Relaxed structures: Pnma BiF3(010) on Fm-3m K2PdCl6(100)

3 cells of BiF3(010) on 2 of K2PdCl6(100), with [100] along [011]; the film is strained by +3.8% and +0.3% in the plane and −1.2% along its normal. The learned potential PET-MAD placed the film on the substrate, for up to three pairs of terminations. DFT then relaxed up to 6 Å on each side of the interface, with the rest of the substrate held and the rest of the film rigid, and the same atoms of each slab alone.

The interface (36 Bi, 60 Cl, 108 F, 20 K and 10 Pd atoms), relaxed in r2SCAN+rVV10:
234
Lattice="6.8025 0 0 0 13.605 0 0 0 60.48" pbc="T T F"
Cl 6.781 6.796 7.212
Cl 6.781 13.599 7.212
K 6.744 3.399 7.655
K 6.744 10.201 7.655
Cl 1.641 1.642 9.565
Cl 5.145 1.621 9.598
Cl 1.648 5.159 9.567
Cl 5.16 5.159 9.61
Pd 0.001 6.798 9.553
Cl 1.641 8.444 9.565
Cl 5.145 8.424 9.598
Cl 1.648 11.962 9.567
Cl 5.16 11.961 9.61
Pd 0.001 13.601 9.553
Cl 0.022 6.8 11.87
Cl 0.022 13.603 11.87
K 3.406 -0.001 11.992
K 3.406 6.802 11.992
K 0.003 3.399 12.069
Cl 3.395 3.399 12.118
K 0.003 10.202 12.069
Cl 3.395 10.202 12.118
Cl 1.76 1.76 14.445
Cl 5.043 1.76 14.445
Pd 3.401 3.401 14.445
Cl 1.76 5.043 14.445
Cl 5.043 5.043 14.445
Cl 1.76 8.562 14.445
Cl 5.043 8.562 14.445
Pd 3.401 10.204 14.445
Cl 1.76 11.845 14.445
Cl 5.043 11.845 14.445
K 3.401 0 16.85
K 0 3.401 16.85
Cl 3.401 3.401 16.766
K 3.401 6.802 16.85
K 0 10.204 16.85
Cl 3.401 10.204 16.766
Cl 0 0 16.933
Cl 0 6.802 16.933
Pd 0 0 19.255
Cl 1.642 1.642 19.255
Cl 5.161 1.642 19.255
Cl 1.642 5.161 19.255
Cl 5.161 5.161 19.255
Pd 0 6.802 19.255
Cl 1.642 8.444 19.255
Cl 5.161 8.444 19.255
Cl 1.642 11.963 19.255
Cl 5.161 11.963 19.255
Cl 0 0 21.576
Cl 0 6.802 21.576
K 3.401 0 21.66
K 0 3.401 21.66
Cl 3.401 3.401 21.743
K 3.401 6.802 21.66
K 0 10.204 21.66
Cl 3.401 10.204 21.743
Cl 1.76 1.76 24.065
Cl 5.043 1.76 24.065
Pd 3.401 3.401 24.065
Cl 1.76 5.043 24.065
Cl 5.043 5.043 24.065
Cl 1.76 8.562 24.065
Cl 5.043 8.562 24.065
Pd 3.401 10.204 24.065
Cl 1.76 11.845 24.065
Cl 5.043 11.845 24.065
K 0.033 3.409 26.407
Cl 3.4 3.392 26.38
Cl 3.392 10.219 26.394
K 3.381 6.816 26.484
K 6.792 10.153 26.534
K 3.447 13.546 26.545
Cl 0.032 6.887 26.551
Cl 0.015 13.401 26.703
Cl 1.765 1.593 28.741
Cl 5.16 5.084 28.685
Cl 5.272 1.674 28.824
Cl 1.668 5.241 28.811
Cl 5.021 8.364 28.835
Pd 6.729 6.784 28.866
Pd 0.084 0.007 28.995
Cl 1.508 8.483 28.987
Cl 1.64 11.899 29.105
Cl 5.15 12.068 29.13
K 0.119 3.438 30.686
K 6.502 10.058 30.969
Cl 6.582 6.642 31.192
Cl 0.263 0.366 31.349
F 5.481 11.939 32.741
F 1.844 2.815 32.827
F 5.274 3.804 32.858
F 2.176 7.441 32.944
F 1.392 10.875 32.997
F 5.078 8.76 33.135
F 2.824 13.148 33.728
Bi 0.596 12.611 33.956
Bi 3.986 2.602 34.145
F 6.389 6.449 34.151
Bi 4.05 7.122 34.178
F 6.328 1.916 34.252
Bi 0.582 3.854 34.291
F 2.977 4.547 34.311
Bi 0.687 8.427 34.348
Bi 4.071 11.281 34.315
F 2.951 8.997 34.773
F 6.277 10.763 34.806
F 5.058 12.956 35.315
F 1.854 2.498 35.467
F 5.196 3.833 35.507
F 1.78 6.88 35.491
F 1.894 11.566 35.543
F 5.342 8.271 35.633
F 0.625 0.23 36.398
F 4.062 1.569 36.398
F 0.674 4.667 36.481
F 4.079 6.082 36.457
F 0.827 9.148 36.508
F 4.177 10.688 36.539
Bi 5.562 0.108 37.66
Bi 2.118 1.636 37.739
F 6.439 2.26 37.737
Bi 2.1 6.201 37.742
F 6.631 11.483 37.727
F 2.97 13.067 37.73
F 3.097 3.99 37.751
Bi 5.454 4.623 37.777
F 6.435 6.814 37.784
F 3.244 8.379 37.769
Bi 5.422 9.079 37.8
Bi 2.019 10.834 37.761
F 0.697 0.224 39.041
F 4.099 1.526 39.045
F 0.697 4.759 39.041
F 4.099 6.061 39.045
F 0.697 9.294 39.041
F 4.099 10.596 39.045
F 1.87 2.489 39.972
F 5.263 3.761 39.973
F 1.87 7.024 39.972
F 5.263 8.296 39.973
F 1.87 11.559 39.972
F 5.263 12.831 39.973
F 2.848 0.097 41.301
F 6.24 1.626 41.291
Bi 3.881 2.251 41.276
Bi 0.481 4.018 41.265
F 2.848 4.633 41.301
F 6.24 6.161 41.291
Bi 3.881 6.787 41.276
Bi 0.481 8.553 41.265
F 2.848 9.168 41.301
F 6.24 10.696 41.291
Bi 3.881 11.322 41.276
Bi 0.481 13.088 41.265
F 1.861 2.494 42.581
F 5.269 3.781 42.574
F 1.861 7.029 42.581
F 5.269 8.316 42.574
F 1.861 11.564 42.581
F 5.269 12.851 42.574
F 0.693 0.224 43.5
F 4.093 1.503 43.502
F 0.693 4.759 43.5
F 4.093 6.038 43.502
F 0.693 9.294 43.5
F 4.093 10.573 43.502
Bi 2.076 1.753 44.801
F 6.525 2.376 44.795
F 3.112 3.903 44.811
Bi 5.478 4.534 44.808
Bi 2.076 6.288 44.801
F 6.525 6.911 44.795
F 3.112 8.438 44.811
Bi 5.478 9.069 44.808
Bi 2.076 10.823 44.801
F 6.525 11.446 44.795
F 3.112 12.973 44.811
Bi 5.478 13.604 44.808
F 0.697 0.224 46.102
F 4.099 1.526 46.106
F 0.697 4.759 46.102
F 4.099 6.061 46.106
F 0.697 9.294 46.102
F 4.099 10.596 46.106
F 1.87 2.489 47.033
F 5.263 3.761 47.034
F 1.87 7.024 47.033
F 5.263 8.296 47.034
F 1.87 11.559 47.033
F 5.263 12.831 47.034
F 2.833 0.136 48.342
F 6.237 1.582 48.343
Bi 3.782 2.243 48.349
Bi 0.385 4.017 48.345
F 2.833 4.671 48.342
F 6.237 6.117 48.343
Bi 3.782 6.778 48.349
Bi 0.385 8.552 48.345
F 2.833 9.206 48.342
F 6.237 10.652 48.343
Bi 3.782 11.313 48.349
Bi 0.385 13.087 48.345
F 1.898 2.471 49.66
F 5.3 3.789 49.659
F 1.898 7.006 49.66
F 5.3 8.324 49.659
F 1.898 11.541 49.66
F 5.3 12.859 49.659
F 0.684 0.257 50.576
F 4.085 1.465 50.582
F 0.684 4.792 50.576
F 4.085 6 50.582
F 0.684 9.327 50.576
F 4.085 10.535 50.582
Bi 5.551 0.214 51.93
Bi 2.15 1.502 51.932
F 6.373 2.265 51.885
F 2.974 3.986 51.878
Bi 5.551 4.749 51.93
Bi 2.15 6.037 51.932
F 6.373 6.8 51.885
F 2.974 8.521 51.878
Bi 5.551 9.284 51.93
Bi 2.15 10.572 51.932
F 6.373 11.335 51.885
F 2.974 13.056 51.878
F 0.646 0.287 53.208
F 4.04 1.42 53.209
F 0.646 4.822 53.208
F 4.04 5.955 53.209
F 0.646 9.357 53.208
F 4.04 10.49 53.209

The strained slab of Pnma BiF3(010) alone (36 Bi and 108 F atoms), relaxed in r2SCAN+rVV10:
144
Lattice="6.8025 0 0 0 13.605 0 0 0 33.6" pbc="T T F"
F 1.913 2.555 6.686
F 5.315 3.702 6.688
F 1.916 7.094 6.675
F 5.32 8.236 6.682
F 1.919 11.634 6.689
F 5.321 12.778 6.688
Bi 0.428 3.769 7.946
Bi 3.826 7.039 7.948
F 6.383 1.744 8.007
Bi 3.825 2.496 7.952
F 2.975 4.525 8.021
F 6.38 6.281 8.03
Bi 0.429 8.302 7.95
F 2.973 9.06 8.024
F 6.384 10.815 8.031
Bi 3.829 11.568 7.954
Bi 0.43 12.836 7.955
F 2.978 13.589 8.025
F 1.864 2.52 9.285
F 5.277 3.736 9.288
F 1.864 7.046 9.28
F 5.267 8.284 9.286
F 1.863 11.579 9.286
F 5.273 12.811 9.289
F 0.661 0.184 10.179
F 4.072 1.53 10.18
F 0.658 4.721 10.18
F 4.074 6.081 10.179
F 0.664 9.259 10.181
F 4.078 10.611 10.179
Bi 2.195 1.75 11.503
F 6.525 2.407 11.51
F 3.13 3.855 11.509
Bi 5.589 4.505 11.505
Bi 2.196 6.283 11.502
F 6.529 6.944 11.497
F 3.124 8.386 11.502
Bi 5.59 9.042 11.507
Bi 2.196 10.819 11.506
F 6.518 11.482 11.508
F 3.125 12.925 11.507
Bi 5.589 13.574 11.507
F 0.695 0.216 12.802
F 4.097 1.517 12.807
F 0.695 4.751 12.802
F 4.097 6.052 12.807
F 0.695 9.286 12.802
F 4.097 10.588 12.807
F 1.868 2.481 13.733
F 5.261 3.752 13.735
F 1.868 7.016 13.733
F 5.261 8.287 13.735
F 1.868 11.551 13.733
F 5.261 12.822 13.735
Bi 3.879 2.243 15.038
Bi 0.479 4.01 15.027
Bi 3.879 6.778 15.038
Bi 0.479 8.545 15.027
Bi 3.879 11.313 15.038
Bi 0.479 13.08 15.027
F 2.845 0.089 15.063
F 6.238 1.617 15.053
F 2.845 4.624 15.063
F 6.238 6.152 15.053
F 2.845 9.159 15.063
F 6.238 10.688 15.053
F 1.859 2.486 16.342
F 5.266 3.773 16.336
F 1.859 7.021 16.342
F 5.266 8.308 16.336
F 1.859 11.556 16.342
F 5.266 12.843 16.336
F 0.691 0.216 17.261
F 4.091 1.495 17.263
F 0.691 4.751 17.261
F 4.091 6.03 17.263
F 0.691 9.286 17.261
F 4.091 10.565 17.263
Bi 2.074 1.745 18.562
F 6.523 2.368 18.557
F 3.11 3.895 18.573
Bi 5.476 4.526 18.569
Bi 2.074 6.28 18.562
F 6.523 6.903 18.557
F 3.11 8.43 18.573
Bi 5.476 9.06 18.569
Bi 2.074 10.815 18.562
F 6.523 11.438 18.557
F 3.11 12.965 18.573
Bi 5.476 13.595 18.569
F 0.695 0.216 19.863
F 4.097 1.517 19.868
F 0.695 4.751 19.863
F 4.097 6.052 19.868
F 0.695 9.286 19.863
F 4.097 10.588 19.868
F 1.868 2.481 20.794
F 5.261 3.752 20.796
F 1.868 7.016 20.794
F 5.261 8.287 20.796
F 1.868 11.551 20.794
F 5.261 12.822 20.796
F 2.831 0.128 22.104
F 6.235 1.573 22.105
Bi 3.78 2.235 22.11
Bi 0.383 4.009 22.107
F 2.831 4.663 22.104
F 6.235 6.108 22.105
Bi 3.78 6.77 22.11
Bi 0.383 8.544 22.107
F 2.831 9.198 22.104
F 6.235 10.643 22.105
Bi 3.78 11.305 22.11
Bi 0.383 13.079 22.107
F 1.896 2.462 23.422
F 5.298 3.781 23.421
F 1.896 6.997 23.422
F 5.298 8.316 23.421
F 1.896 11.533 23.422
F 5.298 12.851 23.421
F 0.682 0.249 24.338
F 4.083 1.457 24.344
F 0.682 4.784 24.338
F 4.083 5.992 24.344
F 0.682 9.319 24.338
F 4.083 10.527 24.344
F 6.371 2.257 25.647
F 2.972 3.978 25.64
F 6.371 6.792 25.647
F 2.972 8.513 25.64
F 6.371 11.327 25.647
F 2.972 13.048 25.64
Bi 5.549 0.206 25.691
Bi 2.148 1.494 25.693
Bi 5.549 4.741 25.691
Bi 2.148 6.029 25.693
Bi 5.549 9.276 25.691
Bi 2.148 10.564 25.693
F 0.644 0.279 26.969
F 4.038 1.412 26.971
F 0.644 4.814 26.969
F 4.038 5.947 26.971
F 0.644 9.349 26.969
F 4.038 10.482 26.971
